Relaxed surfaces of TaV5C4 (C2/m)

Miller indices refer to the conventional cell with roughly a = 12.9 Å, b = 3.0 Å, c = 5.9 Å, beta = 105.8°. A slab's termination, or an adsorbate's site, needn't be the most stable one. Unless it was free, the lattice is the bulk crystal's, which may come from another functional.

A (11-2) slab (16 C, 4 Ta and 20 V atoms), relaxed in r2SCAN:
40
Lattice="6.5809 0 0 2.9274 7.8499 0 0 0 21.3565" pbc="T T F"
C 7.279 2.083 7.344
C 4.531 0.707 7.434
C 2.222 5.774 7.454
C 4.966 7.109 7.522
Ta 9.488 7.806 7.57
V 2.6 1.163 7.711
V 5.318 2.523 7.652
V 1.507 3.973 7.726
V 6.901 6.623 7.834
V 4.221 5.324 7.921
V 4.59 0.704 9.582
Ta 7.24 1.967 9.646
C 5.222 2.69 9.591
C 7.943 4.028 9.585
C 2.679 1.253 9.683
V 3.305 3.211 9.735
V 5.953 4.598 9.672
V 8.731 5.919 9.68
V 4.857 7.197 9.668
C 9.469 7.785 9.653
V 5.272 2.738 11.622
V 6.427 0.029 11.676
V 2.624 1.351 11.684
Ta 7.917 3.981 11.711
C 5.897 4.696 11.673
C 8.616 6.013 11.703
V 6.647 6.601 11.689
C 7.215 1.92 11.771
C 3.355 3.258 11.765
V 3.986 5.245 11.774
V 4.356 0.624 13.435
V 4.603 7.176 13.523
V 7.069 1.975 13.63
V 5.977 4.786 13.646
V 3.258 3.425 13.704
Ta 8.597 5.993 13.787
C 6.538 6.689 13.834
C 6.354 0.175 13.902
C 4.046 5.242 13.923
C 7.878 3.866 14.013

A (11-2) slab with O added as an adsorbate (16 C, 1 O, 4 Ta and 20 V atoms), relaxed in r2SCAN with the first 20 atoms held:
41
Lattice="6.5809 0 0 2.9274 7.8499 0 0 0 21.3565" pbc="T T F"
C 7.279 2.083 6.094
C 4.531 0.707 6.184
C 2.222 5.774 6.204
C 4.966 7.109 6.272
Ta 9.488 7.806 6.32
V 5.318 2.523 6.402
V 2.6 1.163 6.461
V 1.507 3.973 6.476
V 6.901 6.623 6.584
V 4.221 5.324 6.671
V 4.59 0.704 8.332
C 5.222 2.69 8.341
C 7.943 4.028 8.335
C 2.679 1.253 8.433
Ta 7.24 1.967 8.396
V 5.953 4.598 8.422
V 8.731 5.919 8.43
V 4.857 7.197 8.418
C 9.469 7.785 8.403
V 3.305 3.211 8.485
V 6.466 0.019 10.437
V 5.272 2.728 10.365
Ta 7.924 3.999 10.446
C 5.913 4.691 10.435
V 2.619 1.353 10.462
C 7.208 1.932 10.53
C 3.364 3.279 10.508
V 4.014 5.243 10.547
C 8.642 6.014 10.456
V 6.654 6.609 10.455
V 4.412 0.611 12.217
V 4.696 7.203 12.348
V 0.728 1.91 12.399
V 3.207 3.379 12.449
V 6.015 4.763 12.405
Ta 8.667 5.988 12.526
O 2.628 1.375 12.587
C 6.616 6.624 12.572
C 6.405 0.176 12.661
C 7.863 3.908 12.737
C 4.081 5.201 12.683

A (11-2) slab with O added as an adsorbate (16 C, 1 O, 4 Ta and 20 V atoms), relaxed in r2SCAN with the first 20 atoms held:
41
Lattice="6.5809 0 0 2.9274 7.8499 0 0 0 21.3565" pbc="T T F"
C 7.279 2.083 6.094
C 4.531 0.707 6.184
C 2.222 5.774 6.204
C 4.966 7.109 6.272
Ta 9.488 7.806 6.32
V 5.318 2.523 6.402
V 2.6 1.163 6.461
V 1.507 3.973 6.476
V 6.901 6.623 6.584
V 4.221 5.324 6.671
V 4.59 0.704 8.332
C 5.222 2.69 8.341
C 7.943 4.028 8.335
C 2.679 1.253 8.433
Ta 7.24 1.967 8.396
V 5.953 4.598 8.422
V 8.731 5.919 8.43
V 4.857 7.197 8.418
C 9.469 7.785 8.403
V 3.305 3.211 8.485
V 6.401 0.032 10.416
V 2.654 1.326 10.441
V 5.272 2.743 10.365
C 5.894 4.686 10.426
V 6.606 6.581 10.44
C 7.224 1.914 10.515
C 3.362 3.251 10.536
Ta 7.928 3.98 10.461
V 3.978 5.237 10.542
C 8.598 6.018 10.456
V 4.597 7.16 12.208
V 7.07 1.97 12.359
V 5.979 4.804 12.399
V 4.348 0.709 12.515
V 3.237 3.363 12.549
Ta 8.579 5.995 12.534
C 6.359 0.163 12.629
C 6.539 6.702 12.592
C 7.858 3.874 12.749
C 4.022 5.214 12.653
O 3.897 2.031 13.602

A (11-2) slab (16 C, 4 Ta and 20 V atoms), relaxed in HSE06+D4 with the first 20 atoms held:
40
Lattice="6.5809 0 0 2.9274 7.8499 0 0 0 21.3565" pbc="T T F"
C 7.279 2.083 6.094
C 4.531 0.707 6.184
C 2.222 5.774 6.204
C 4.966 7.109 6.272
Ta 9.488 7.806 6.32
V 5.318 2.523 6.402
V 2.6 1.163 6.461
V 1.507 3.973 6.476
V 6.901 6.623 6.584
V 4.221 5.324 6.671
V 4.59 0.704 8.332
C 5.222 2.69 8.341
C 7.943 4.028 8.335
C 2.679 1.253 8.433
Ta 7.24 1.967 8.396
V 5.953 4.598 8.422
V 8.731 5.919 8.43
V 4.857 7.197 8.418
C 9.469 7.785 8.403
V 3.305 3.211 8.485
V 5.262 2.746 10.344
V 6.624 6.586 10.269
V 6.412 0.031 10.378
V 2.595 1.364 10.39
Ta 7.898 3.987 10.435
C 5.872 4.685 10.38
C 8.601 6.018 10.391
C 7.193 1.925 10.501
C 3.339 3.254 10.496
V 3.968 5.246 10.451
V 4.271 0.622 12.004
V 4.54 7.164 12.095
V 6.991 1.978 12.312
V 5.939 4.824 12.312
V 3.216 3.473 12.394
C 6.485 6.694 12.419
C 6.297 0.184 12.535
Ta 8.556 6.015 12.455
C 4.017 5.269 12.585
C 7.831 3.888 12.703

A (11-2) slab with O added as an adsorbate (16 C, 1 O, 4 Ta and 20 V atoms), relaxed in HSE06+D4 with the first 20 atoms held:
41
Lattice="6.5809 0 0 2.9274 7.8499 0 0 0 21.3565" pbc="T T F"
C 7.279 2.083 6.094
C 4.531 0.707 6.184
C 2.222 5.774 6.204
C 4.966 7.109 6.272
Ta 9.488 7.806 6.32
V 5.318 2.523 6.402
V 2.6 1.163 6.461
V 1.507 3.973 6.476
V 6.901 6.623 6.584
V 4.221 5.324 6.671
V 4.59 0.704 8.332
C 5.222 2.69 8.341
C 7.943 4.028 8.335
C 2.679 1.253 8.433
Ta 7.24 1.967 8.396
V 5.953 4.598 8.422
V 8.731 5.919 8.43
V 4.857 7.197 8.418
C 9.469 7.785 8.403
V 3.305 3.211 8.485
V 5.261 2.75 10.322
V 6.456 0.014 10.393
V 2.593 1.376 10.425
Ta 7.919 4.008 10.42
C 5.907 4.691 10.391
C 8.647 6.015 10.407
V 6.653 6.595 10.373
C 7.186 1.939 10.51
C 3.357 3.291 10.469
V 4.015 5.252 10.493
V 4.384 0.6 12.061
V 4.682 7.186 12.168
V 0.743 1.894 12.338
V 6.012 4.763 12.331
V 3.196 3.387 12.373
O 2.632 1.371 12.505
Ta 8.656 5.995 12.461
C 6.597 6.613 12.452
C 6.398 0.18 12.553
C 4.075 5.199 12.583
C 7.863 3.907 12.677

A (11-2) slab with O added as an adsorbate (16 C, 1 O, 4 Ta and 20 V atoms), relaxed in HSE06+D4 with the first 20 atoms held:
41
Lattice="6.5809 0 0 2.9274 7.8499 0 0 0 21.3565" pbc="T T F"
C 7.279 2.083 6.094
C 4.531 0.707 6.184
C 2.222 5.774 6.204
C 4.966 7.109 6.272
Ta 9.488 7.806 6.32
V 5.318 2.523 6.402
V 2.6 1.163 6.461
V 1.507 3.973 6.476
V 6.901 6.623 6.584
V 4.221 5.324 6.671
V 4.59 0.704 8.332
C 5.222 2.69 8.341
C 7.943 4.028 8.335
C 2.679 1.253 8.433
Ta 7.24 1.967 8.396
V 5.953 4.598 8.422
V 8.731 5.919 8.43
V 4.857 7.197 8.418
C 9.469 7.785 8.403
V 3.305 3.211 8.485
V 5.26 2.776 10.326
V 6.59 6.549 10.297
V 6.385 0.03 10.37
V 2.645 1.351 10.419
Ta 7.916 3.982 10.436
C 5.876 4.681 10.384
C 8.589 6.019 10.402
C 7.196 1.917 10.496
C 3.35 3.261 10.492
V 3.964 5.253 10.5
V 4.546 7.126 12.066
V 7.023 1.954 12.301
V 5.948 4.819 12.331
V 4.235 0.701 12.367
C 6.32 0.162 12.511
V 3.209 3.376 12.478
Ta 8.544 6.009 12.464
C 6.489 6.684 12.454
C 3.992 5.218 12.576
C 7.819 3.884 12.686
O 3.84 2.017 13.474
